Relaxed structures: Cmcm VB(010) on I41/amd Zr9S2(001)

10 cells of VB(010) on 1 of Zr9S2(001), with [301] along [100]; the film is strained by +4.7% and +2.1% in the plane and −0.9% along its normal. The learned potential PET-MAD placed the film on the substrate, for up to three pairs of terminations. DFT then relaxed up to 6 Å on each side of the interface, with the rest of the substrate held and the rest of the film rigid, and the same atoms of each slab alone.

The interface (60 B, 12 S, 60 V and 54 Zr atoms), relaxed in r2SCAN+rVV10:
186
Lattice="9.7849 0 0 0 9.7849 0 0 0 38.4" pbc="T T F"
Zr 1.37 4.892 6.939
Zr 8.412 4.894 6.938
S 2.589 2.547 7.127
S 7.192 2.552 7.127
S 2.586 7.24 7.131
S 7.192 7.238 7.131
Zr 0 1.939 7.196
Zr 9.782 7.864 7.199
Zr 2.442 0.005 7.795
Zr 7.339 0.004 7.794
Zr 4.892 1.876 8.405
Zr 4.89 7.911 8.404
Zr 3.485 4.893 8.821
Zr 6.297 4.893 8.824
Zr -0.001 4.891 9.646
Zr 0 0 9.684
Zr 1.841 2.487 9.7
Zr 7.944 2.486 9.697
Zr 1.837 7.299 9.7
Zr 7.945 7.304 9.701
Zr 3.482 0.002 10.684
Zr 6.296 0 10.679
Zr 4.892 3.212 11.073
Zr 4.893 6.575 11.072
Zr 2.151 4.892 11.804
Zr 7.634 4.892 11.804
S 2.662 2.23 12.147
S 7.123 2.23 12.147
S 2.662 7.555 12.147
S 7.123 7.555 12.147
Zr 0 2.742 12.489
Zr 0 7.043 12.489
Zr 1.679 0 13.204
Zr 8.106 0 13.204
Zr 4.892 1.434 13.566
Zr 4.892 8.351 13.566
Zr 4.892 4.892 14.366
Zr 2.446 3.147 14.546
Zr 7.339 3.147 14.546
Zr 2.446 6.638 14.546
Zr 7.339 6.638 14.546
Zr 0 4.892 14.725
Zr 0.027 1.383 15.447
Zr 9.758 8.407 15.46
Zr 6.889 0.065 15.924
Zr 2.897 9.721 15.92
Zr 4.844 2.267 16.561
Zr 4.936 7.517 16.563
S 2.271 2.263 16.883
S 7.509 7.519 16.884
Zr 3.158 4.76 17.076
Zr 6.62 5.022 17.077
Zr 0.05 3.507 17.316
Zr 9.726 6.269 17.319
S 7.326 2.461 17.444
S 2.449 7.322 17.436
Zr 6.243 0.549 19.41
Zr 9.13 1.355 19.4
Zr 2.436 2.325 19.439
Zr 7.34 7.449 19.439
Zr 0.651 8.408 19.412
Zr 3.534 9.23 19.408
Zr 5.315 3.405 19.494
Zr 4.458 6.375 19.494
Zr 8.236 4.353 19.576
Zr 1.542 5.417 19.576
V 1.472 0.476 21.403
V 4.406 1.464 21.439
V 0.474 3.405 21.407
V 3.408 4.403 21.443
V 6.367 5.37 21.442
V 9.302 6.368 21.408
V 5.37 8.309 21.439
V 8.304 9.297 21.403
V 7.328 2.42 21.453
V 2.447 7.353 21.454
B 6.349 0.483 22.07
B 9.289 1.457 22.051
B 2.433 2.433 22.059
B 5.372 3.418 22.089
B 8.316 4.396 22.092
B 1.459 5.378 22.093
B 4.403 6.356 22.09
B 7.343 7.341 22.059
B 0.486 8.316 22.053
B 3.426 9.29 22.07
B 2.927 0.97 23.065
B 5.862 1.949 23.086
B 8.806 2.923 23.072
B 1.939 3.899 23.07
B 4.888 4.887 23.08
B 7.836 5.874 23.07
B 0.97 6.85 23.073
B 3.914 7.825 23.087
B 6.848 8.804 23.065
B 9.78 9.779 23.051
V 7.823 0.972 23.731
V 0.97 1.944 23.725
V 3.9 2.928 23.732
V 6.845 3.91 23.736
V 9.78 4.886 23.729
V 2.931 5.863 23.736
V 5.875 6.846 23.732
V 8.805 7.83 23.726
V 1.952 8.802 23.731
V 4.888 9.779 23.735
V 2.928 0.972 25.38
V 5.865 1.95 25.384
V 8.802 2.926 25.381
V 1.949 3.906 25.381
V 4.888 4.887 25.384
V 7.826 5.867 25.381
V 0.974 6.847 25.381
V 3.911 7.824 25.384
V 6.847 8.801 25.38
V 9.78 9.779 25.376
B 7.823 0.973 26.042
B 0.974 1.951 26.042
B 3.909 2.93 26.042
B 6.845 3.908 26.042
B 9.78 4.887 26.042
B 2.931 5.865 26.042
B 5.866 6.844 26.042
B 8.802 7.822 26.042
B 1.952 8.801 26.042
B 4.888 9.779 26.042
B 1.463 0.483 27.05
B 4.398 1.462 27.05
B 7.334 2.441 27.05
B 0.484 3.419 27.05
B 3.42 4.397 27.05
B 6.355 5.376 27.05
B 9.291 6.354 27.05
B 2.441 7.333 27.05
B 5.377 8.311 27.05
B 8.312 9.29 27.05
V 6.355 0.484 27.689
V 9.29 1.462 27.689
V 2.441 2.441 27.689
V 5.377 3.419 27.689
V 8.312 4.398 27.689
V 1.463 5.376 27.689
V 4.398 6.355 27.689
V 7.334 7.333 27.689
V 0.484 8.312 27.689
V 3.42 9.29 27.689
V 1.463 0.482 29.35
V 4.398 1.461 29.35
V 7.333 2.439 29.35
V 0.484 3.418 29.35
V 3.419 4.396 29.35
V 6.355 5.375 29.35
V 9.29 6.353 29.35
V 2.441 7.332 29.35
V 5.376 8.31 29.35
V 8.312 9.289 29.35
B 6.355 0.482 29.989
B 9.29 1.461 29.989
B 2.441 2.439 29.989
B 5.376 3.418 29.989
B 8.312 4.396 29.989
B 1.462 5.375 29.989
B 4.398 6.353 29.989
B 7.333 7.332 29.989
B 0.484 8.31 29.989
B 3.419 9.289 29.989
B 2.931 0.968 31.019
B 5.866 1.947 31.019
B 8.802 2.925 31.019
B 1.952 3.904 31.019
B 4.888 4.882 31.019
B 7.823 5.861 31.019
B 0.974 6.839 31.019
B 3.909 7.818 31.019
B 6.845 8.796 31.019
B 9.78 9.774 31.019
V 7.823 0.97 31.522
V 0.974 1.948 31.522
V 3.909 2.926 31.522
V 6.844 3.905 31.522
V 9.78 4.883 31.522
V 2.931 5.862 31.522
V 5.866 6.84 31.522
V 8.801 7.819 31.522
V 1.952 8.797 31.522
V 4.887 9.776 31.522

The strained slab of Cmcm VB(010) alone (60 B and 60 V atoms), relaxed in r2SCAN+rVV10:
120
Lattice="9.7849 0 0 0 9.7849 0 0 0 23.04" pbc="T T F"
V 1.462 0.482 6.484
V 4.397 1.46 6.484
V 7.333 2.439 6.484
V 0.483 3.417 6.484
V 3.419 4.395 6.484
V 6.354 5.374 6.484
V 9.29 6.352 6.484
V 2.44 7.331 6.484
V 5.376 8.309 6.484
V 8.311 9.288 6.484
B 6.354 0.482 7.035
B 9.29 1.46 7.035
B 2.44 2.439 7.035
B 5.376 3.417 7.035
B 8.311 4.396 7.035
B 1.462 5.374 7.035
B 4.397 6.353 7.035
B 7.333 7.331 7.035
B 0.483 8.309 7.035
B 3.419 9.288 7.035
B 2.929 0.971 8.058
B 5.865 1.95 8.058
B 8.8 2.928 8.058
B 1.951 3.907 8.058
B 4.886 4.885 8.058
B 7.822 5.864 8.058
B 0.972 6.842 8.058
B 3.908 7.821 8.058
B 6.843 8.799 8.058
B 9.779 9.778 8.058
V 7.822 0.972 8.691
V 0.972 1.95 8.691
V 3.908 2.928 8.691
V 6.843 3.907 8.691
V 9.779 4.885 8.691
V 2.929 5.864 8.691
V 5.865 6.842 8.691
V 8.8 7.821 8.691
V 1.951 8.799 8.691
V 4.886 9.778 8.691
V 2.929 0.971 10.365
V 5.865 1.95 10.365
V 8.8 2.928 10.365
V 1.951 3.907 10.365
V 4.886 4.885 10.365
V 7.822 5.864 10.365
V 0.973 6.842 10.365
V 3.908 7.821 10.365
V 6.843 8.799 10.365
V 9.779 9.778 10.365
B 7.822 0.971 11.018
B 0.973 1.95 11.018
B 3.908 2.928 11.018
B 6.843 3.907 11.018
B 9.779 4.885 11.018
B 2.929 5.864 11.018
B 5.865 6.842 11.018
B 8.8 7.821 11.018
B 1.951 8.799 11.018
B 4.886 9.778 11.018
B 1.462 0.482 12.027
B 4.397 1.461 12.027
B 7.333 2.439 12.027
B 0.483 3.418 12.027
B 3.419 4.396 12.027
B 6.354 5.375 12.027
B 9.29 6.353 12.027
B 2.44 7.332 12.027
B 5.376 8.31 12.027
B 8.311 9.289 12.027
V 6.354 0.482 12.665
V 9.289 1.461 12.665
V 2.44 2.439 12.665
V 5.375 3.418 12.665
V 8.311 4.396 12.665
V 1.462 5.375 12.665
V 4.397 6.353 12.665
V 7.332 7.332 12.665
V 0.483 8.31 12.665
V 3.418 9.289 12.665
V 1.461 0.481 14.327
V 4.397 1.46 14.327
V 7.332 2.438 14.327
V 0.483 3.417 14.327
V 3.418 4.395 14.327
V 6.354 5.374 14.327
V 9.289 6.352 14.327
V 2.44 7.33 14.327
V 5.375 8.309 14.327
V 8.311 9.287 14.327
B 6.354 0.481 14.966
B 9.289 1.46 14.966
B 2.44 2.438 14.966
B 5.375 3.417 14.966
B 8.311 4.395 14.966
B 1.461 5.373 14.966
B 4.397 6.352 14.966
B 7.332 7.33 14.966
B 0.483 8.309 14.966
B 3.418 9.287 14.966
B 2.929 0.967 15.995
B 5.865 1.945 15.995
B 8.8 2.924 15.995
B 1.951 3.902 15.995
B 4.886 4.881 15.995
B 7.822 5.859 15.995
B 0.972 6.838 15.995
B 3.908 7.816 15.995
B 6.843 8.795 15.995
B 9.779 9.773 15.995
V 7.822 0.968 16.498
V 0.972 1.947 16.498
V 3.908 2.925 16.498
V 6.843 3.904 16.498
V 9.779 4.882 16.498
V 2.929 5.861 16.498
V 5.865 6.839 16.498
V 8.8 7.818 16.498
V 1.951 8.796 16.498
V 4.886 9.775 16.498

The interface (60 B, 12 S, 60 V and 54 Zr atoms), relaxed in r2SCAN+rVV10:
186
Lattice="9.7849 0 0 0 9.7849 0 0 0 38.4" pbc="T T F"
Zr 1.37 4.892 6.783
Zr 8.412 4.894 6.782
Zr 0 1.939 7.04
S 2.589 2.547 6.971
S 7.192 2.552 6.971
S 2.586 7.24 6.974
S 7.192 7.238 6.975
Zr 9.782 7.864 7.043
Zr 2.442 0.005 7.639
Zr 7.339 0.004 7.638
Zr 4.892 1.876 8.249
Zr 4.89 7.911 8.248
Zr 3.485 4.893 8.664
Zr 6.297 4.893 8.667
Zr 0 0 9.527
Zr 1.841 2.487 9.543
Zr 7.944 2.486 9.541
Zr -0.001 4.891 9.49
Zr 1.837 7.299 9.544
Zr 7.945 7.304 9.544
Zr 3.482 0.002 10.527
Zr 6.296 0 10.523
Zr 4.892 3.212 10.917
Zr 4.893 6.575 10.915
Zr 2.151 4.892 11.648
Zr 7.634 4.892 11.648
S 2.662 2.23 11.991
S 7.123 2.23 11.991
S 2.662 7.555 11.991
S 7.123 7.555 11.991
Zr 0 2.742 12.333
Zr 0 7.043 12.333
Zr 1.679 0 13.048
Zr 8.106 0 13.048
Zr 4.892 1.434 13.41
Zr 4.892 8.351 13.41
Zr 4.892 4.892 14.21
Zr 2.446 3.147 14.389
Zr 7.339 3.147 14.389
Zr 2.446 6.638 14.389
Zr 7.339 6.638 14.389
Zr 0 4.892 14.569
Zr 9.783 1.536 15.425
Zr 9.777 8.401 15.382
Zr 3.211 0.017 15.816
Zr 6.576 0.007 15.78
Zr 4.905 6.967 16.434
Zr 4.889 2.773 16.464
S 7.63 2.142 16.826
S 2.13 2.195 16.828
S 2.272 7.592 16.768
S 7.496 7.611 16.814
Zr 7.263 4.8 16.94
Zr 2.458 4.844 16.96
Zr 9.775 6.721 17.721
Zr 8.33 9.585 18.62
Zr 0.036 2.481 18.713
Zr 1.417 9.601 18.678
Zr 4.799 4.746 19.028
Zr 4.862 9.656 18.991
Zr 3.291 2.354 19.129
Zr 3.268 7.338 19.121
Zr 6.595 2.274 19.178
Zr 6.479 7.228 19.215
Zr 8.25 4.947 19.507
Zr 1.585 5.024 19.734
B 6.196 4.979 21.05
B 5.049 7.95 21.004
B 8.043 8.772 21.001
B 1.223 0.065 21.102
B 4.217 1.074 21.059
B 0.252 3.077 21.061
B 3.28 3.97 21.074
B 2.242 6.857 21.236
V 0.276 7.843 21.249
V 9.051 0.995 21.404
B 7.099 1.972 21.367
B 9.132 5.913 21.352
V 6.177 0.025 21.579
V 2.154 2.038 21.572
V 4.213 5.952 21.617
V 3.154 8.915 21.596
V 5.149 2.997 21.653
V 8.077 3.891 21.74
V 7.181 6.858 21.756
V 1.224 4.946 21.928
V 1.244 0.055 23.285
V 4.186 1.036 23.279
V 0.263 2.986 23.311
V 3.216 3.963 23.321
V 6.144 4.939 23.318
V 5.154 7.884 23.283
V 8.083 8.846 23.273
V 7.112 2.003 23.401
V 9.07 5.919 23.419
V 2.228 6.907 23.359
B 6.128 0.045 23.935
B 9.071 1.02 23.918
B 2.228 2.006 23.932
B 0.269 7.887 23.946
B 3.203 8.867 23.932
B 5.16 2.98 23.962
B 8.092 3.965 24.005
B 4.186 5.927 23.951
B 7.104 6.902 23.991
B 1.259 4.947 24.077
B 2.715 0.542 24.96
B 5.628 1.507 24.994
B 8.601 2.493 25.003
B 1.741 3.467 25
B 4.674 4.457 24.989
B 7.586 5.424 25.021
B 0.766 6.432 25.026
B 3.703 7.395 24.981
B 6.623 8.373 24.97
B 9.559 9.345 24.954
V 7.608 0.529 25.634
V 0.759 1.506 25.627
V 3.689 2.498 25.638
V 8.582 7.402 25.648
V 1.738 8.386 25.636
V 4.665 9.345 25.633
V 6.622 3.461 25.657
V 9.565 4.452 25.669
V 2.725 5.442 25.659
V 5.643 6.413 25.651
V 2.712 0.539 27.285
V 5.647 1.518 27.285
V 8.583 2.496 27.285
V 1.734 3.475 27.285
V 4.669 4.453 27.285
V 7.604 5.432 27.285
V 0.755 6.41 27.285
V 3.691 7.389 27.285
V 6.626 8.367 27.285
V 9.561 9.346 27.285
B 7.605 0.539 27.933
B 0.755 1.518 27.933
B 3.691 2.496 27.933
B 6.626 3.475 27.933
B 9.562 4.453 27.933
B 2.712 5.432 27.933
B 5.648 6.41 27.933
B 8.583 7.389 27.933
B 1.734 8.367 27.933
B 4.669 9.346 27.933
B 1.245 0.049 28.977
B 4.18 1.027 28.977
B 7.116 2.006 28.977
B 0.266 2.984 28.977
B 3.202 3.963 28.977
B 6.137 4.941 28.977
B 9.073 5.92 28.977
B 2.223 6.898 28.977
B 5.159 7.877 28.977
B 8.094 8.855 28.977
V 6.136 0.048 29.563
V 9.072 1.027 29.563
V 2.223 2.005 29.563
V 5.158 2.984 29.563
V 8.094 3.962 29.563
V 1.244 4.941 29.563
V 4.18 5.919 29.563
V 7.115 6.897 29.563
V 0.266 7.876 29.563
V 3.201 8.854 29.563
V 1.242 0.048 31.342
V 4.178 1.026 31.342
V 7.113 2.004 31.342
V 0.264 2.983 31.342
V 3.199 3.961 31.342
V 6.135 4.94 31.342
V 9.07 5.918 31.342
V 2.221 6.897 31.342
V 5.156 7.875 31.342
V 8.092 8.854 31.342
B 6.136 0.045 31.648
B 9.072 1.024 31.648
B 2.222 2.002 31.648
B 5.158 2.981 31.648
B 8.093 3.959 31.648
B 1.244 4.938 31.648
B 4.179 5.916 31.648
B 7.115 6.894 31.648
B 0.266 7.873 31.648
B 3.201 8.851 31.648

The strained slab of Cmcm VB(010) alone (60 B and 60 V atoms), relaxed in r2SCAN+rVV10:
120
Lattice="9.7849 0 0 0 9.7849 0 0 0 24" pbc="T T F"
B 1.238 0.038 6.734
B 4.174 1.017 6.734
B 7.109 1.995 6.734
B 0.26 2.974 6.734
B 3.196 3.952 6.734
B 6.131 4.931 6.734
B 9.066 5.909 6.734
B 2.217 6.888 6.734
B 5.152 7.866 6.734
B 8.088 8.845 6.734
V 6.13 0.039 7.145
V 9.066 1.018 7.145
V 2.217 1.996 7.145
V 5.152 2.975 7.145
V 8.088 3.953 7.145
V 1.238 4.931 7.145
V 4.173 5.91 7.145
V 7.109 6.888 7.145
V 0.26 7.867 7.145
V 3.195 8.845 7.145
V 1.238 0.038 8.889
V 4.173 1.017 8.889
V 7.108 1.996 8.889
V 0.259 2.974 8.889
V 3.194 3.952 8.889
V 6.13 4.931 8.889
V 9.065 5.909 8.889
V 2.216 6.888 8.889
V 5.151 7.867 8.889
V 8.087 8.845 8.889
B 6.13 0.039 9.484
B 9.066 1.017 9.484
B 2.216 1.996 9.484
B 5.152 2.974 9.484
B 8.087 3.953 9.484
B 1.238 4.931 9.484
B 4.173 5.91 9.484
B 7.108 6.888 9.484
B 0.259 7.867 9.484
B 3.195 8.845 9.484
B 2.705 0.528 10.533
B 5.641 1.507 10.533
B 8.576 2.485 10.533
B 1.727 3.464 10.533
B 4.662 4.442 10.533
B 7.598 5.421 10.533
B 0.748 6.399 10.533
B 3.684 7.378 10.533
B 6.619 8.356 10.533
B 9.555 9.335 10.533
V 7.598 0.528 11.182
V 0.748 1.507 11.182
V 3.684 2.485 11.182
V 6.619 3.464 11.182
V 9.555 4.442 11.182
V 2.705 5.421 11.182
V 5.641 6.399 11.182
V 8.576 7.378 11.182
V 1.727 8.356 11.182
V 4.662 9.335 11.182
V 2.705 0.528 12.824
V 5.64 1.507 12.824
V 8.576 2.485 12.824
V 1.726 3.464 12.824
V 4.662 4.442 12.824
V 7.597 5.421 12.824
V 0.748 6.399 12.824
V 3.683 7.378 12.824
V 6.619 8.356 12.824
V 9.554 9.335 12.824
B 7.598 0.528 13.472
B 0.748 1.507 13.472
B 3.684 2.485 13.472
B 6.619 3.464 13.472
B 9.555 4.442 13.472
B 2.705 5.421 13.472
B 5.641 6.399 13.472
B 8.576 7.378 13.472
B 1.727 8.356 13.472
B 4.662 9.335 13.472
B 1.238 0.038 14.515
B 4.173 1.016 14.515
B 7.109 1.995 14.515
B 0.259 2.973 14.515
B 3.195 3.952 14.515
B 6.13 4.93 14.515
B 9.066 5.909 14.515
B 2.216 6.887 14.515
B 5.152 7.866 14.515
B 8.087 8.844 14.515
V 6.13 0.037 15.102
V 9.065 1.016 15.102
V 2.216 1.994 15.102
V 5.151 2.973 15.102
V 8.086 3.951 15.102
V 1.237 4.929 15.102
V 4.173 5.908 15.102
V 7.108 6.886 15.102
V 0.259 7.865 15.102
V 3.194 8.844 15.102
V 1.235 0.036 16.881
V 4.171 1.015 16.881
V 7.106 1.993 16.881
V 0.257 2.972 16.881
V 3.192 3.95 16.881
V 6.128 4.929 16.881
V 9.063 5.907 16.881
V 2.214 6.886 16.881
V 5.149 7.864 16.881
V 8.085 8.843 16.881
B 6.129 0.034 17.187
B 9.065 1.013 17.187
B 2.215 1.991 17.187
B 5.151 2.97 17.187
B 8.086 3.948 17.187
B 1.237 4.927 17.187
B 4.172 5.905 17.187
B 7.108 6.883 17.187
B 0.259 7.862 17.187
B 3.194 8.841 17.187

The interface (60 B, 12 S, 60 V and 54 Zr atoms), relaxed in r2SCAN+rVV10:
186
Lattice="9.7849 0 0 0 9.7849 0 0 0 38.4" pbc="T T F"
Zr 9.776 3.088 6.651
Zr 9.779 6.695 6.651
Zr 7.304 1.749 7.484
Zr 2.473 1.757 7.485
Zr 2.469 8.022 7.479
Zr 7.299 8.044 7.49
Zr 0.001 -0.001 7.559
Zr 4.894 9.779 8.229
Zr 4.893 3.54 8.543
Zr 1.666 4.892 8.55
Zr 4.895 6.243 8.545
Zr 8.109 4.893 8.557
Zr 0.002 2.308 9.586
Zr 0 7.474 9.584
S 2.657 2.691 9.861
S 7.127 2.691 9.862
S 2.657 7.095 9.86
S 7.128 7.093 9.864
Zr 2.191 9.783 10.144
Zr 7.594 9.782 10.153
Zr 4.891 1.707 10.922
Zr 4.893 8.078 10.926
Zr 3.426 4.892 11.237
Zr 6.357 4.89 11.238
Zr 0 4.892 12.101
Zr 1.746 2.446 12.28
Zr 8.039 2.446 12.28
Zr 1.746 7.339 12.28
Zr 8.039 7.339 12.28
Zr 0 0 12.46
Zr 3.458 0 13.26
Zr 6.327 0 13.26
Zr 4.892 3.214 13.622
Zr 4.892 6.571 13.622
Zr 2.151 4.892 14.337
Zr 7.634 4.892 14.337
S 2.662 2.23 14.679
S 7.123 2.23 14.679
S 2.662 7.555 14.679
S 7.123 7.555 14.679
Zr 0 2.742 15.022
Zr 0 7.043 15.022
Zr 1.67 0.008 15.731
Zr 8.117 9.779 15.729
Zr 4.908 1.372 16.094
Zr 4.877 8.412 16.093
Zr 0 4.895 17.026
Zr 4.891 4.899 16.966
Zr 2.539 3.151 17.066
Zr 7.248 6.635 17.068
Zr 7.317 2.995 17.181
Zr 2.465 6.796 17.184
Zr 9.781 1.424 17.972
Zr 0.001 8.37 17.973
Zr 6.893 0.01 18.387
Zr 2.888 9.777 18.398
S 2.309 2.34 19.411
S 7.478 7.456 19.411
Zr 4.844 1.974 19.64
Zr 4.946 7.824 19.642
S 7.561 2.152 19.73
S 2.237 7.623 19.74
Zr 3.232 4.864 19.787
Zr 6.56 4.929 19.786
Zr 0.081 3.509 19.899
Zr 9.709 6.294 19.899
V 6.431 0.598 21.66
V 9.183 1.491 21.679
V 2.44 2.483 21.711
V 7.351 7.327 21.71
V 0.61 8.319 21.68
V 3.362 9.211 21.66
V 5.375 3.463 21.822
V 4.413 6.348 21.82
V 8.328 4.457 21.878
V 1.464 5.357 21.877
B 4.391 1.469 22.294
B 5.4 8.34 22.296
B 1.461 0.497 22.402
B 0.483 3.417 22.406
B 3.427 4.4 22.39
B 6.363 5.41 22.389
B 9.308 6.395 22.407
B 8.33 9.313 22.401
B 7.327 2.488 22.536
B 2.465 7.325 22.542
B 4.896 0.013 23.266
B 0.955 1.95 23.348
B 8.836 7.861 23.348
B 7.825 0.99 23.402
B 3.901 2.933 23.376
B 5.889 6.877 23.376
B 1.966 8.822 23.404
B 6.841 3.933 23.464
B 0.004 4.905 23.452
B 2.95 5.878 23.463
V 0.003 0.013 24.03
V 2.938 0.984 24.011
V 5.844 1.942 24.047
V 3.948 7.87 24.048
V 6.853 8.827 24.011
V 8.818 2.928 24.081
V 1.958 3.911 24.06
V 4.896 4.905 24.063
V 7.834 5.899 24.059
V 0.972 6.883 24.081
V 4.896 0.013 25.679
V 7.833 0.986 25.705
V 0.982 1.966 25.698
V 3.916 2.941 25.7
V 6.849 3.932 25.725
V 0.003 4.906 25.718
V 2.942 5.879 25.726
V 5.875 6.87 25.7
V 8.809 7.846 25.697
V 1.959 8.826 25.706
B 0.003 0.013 26.363
B 2.939 0.992 26.363
B 5.874 1.971 26.363
B 8.81 2.949 26.363
B 1.96 3.928 26.363
B 4.896 4.906 26.363
B 7.831 5.885 26.363
B 0.982 6.863 26.363
B 3.917 7.841 26.363
B 6.853 8.82 26.363
B 6.363 0.503 27.371
B 9.299 1.481 27.371
B 2.449 2.46 27.371
B 5.385 3.438 27.371
B 8.32 4.417 27.371
B 1.471 5.395 27.371
B 4.406 6.374 27.371
B 7.342 7.352 27.371
B 0.492 8.331 27.371
B 3.428 9.309 27.371
V 1.471 0.503 28.01
V 4.406 1.481 28.01
V 7.342 2.46 28.01
V 0.492 3.438 28.01
V 3.428 4.417 28.01
V 6.363 5.395 28.01
V 9.299 6.374 28.01
V 2.449 7.352 28.01
V 5.385 8.331 28.01
V 8.32 9.309 28.01
V 6.363 0.502 29.671
V 9.298 1.48 29.671
V 2.449 2.459 29.671
V 5.385 3.437 29.671
V 8.32 4.416 29.671
V 1.47 5.394 29.671
V 4.406 6.373 29.671
V 7.341 7.351 29.671
V 0.492 8.33 29.671
V 3.428 9.308 29.671
B 1.47 0.502 30.311
B 4.406 1.48 30.311
B 7.341 2.459 30.311
B 0.492 3.437 30.311
B 3.427 4.416 30.311
B 6.363 5.394 30.311
B 9.298 6.373 30.311
B 2.449 7.351 30.311
B 5.384 8.33 30.311
B 8.32 9.308 30.311
B 4.896 0.009 31.34
B 7.831 0.988 31.34
B 0.982 1.966 31.34
B 3.917 2.945 31.34
B 6.853 3.923 31.34
B 0.003 4.901 31.34
B 2.939 5.88 31.34
B 5.874 6.858 31.34
B 8.81 7.837 31.34
B 1.96 8.815 31.34
V 0.003 0.01 31.843
V 2.938 0.989 31.843
V 5.874 1.967 31.843
V 8.809 2.946 31.843
V 1.96 3.924 31.843
V 4.896 4.903 31.843
V 7.831 5.881 31.843
V 0.982 6.86 31.843
V 3.917 7.838 31.843
V 6.853 8.817 31.843
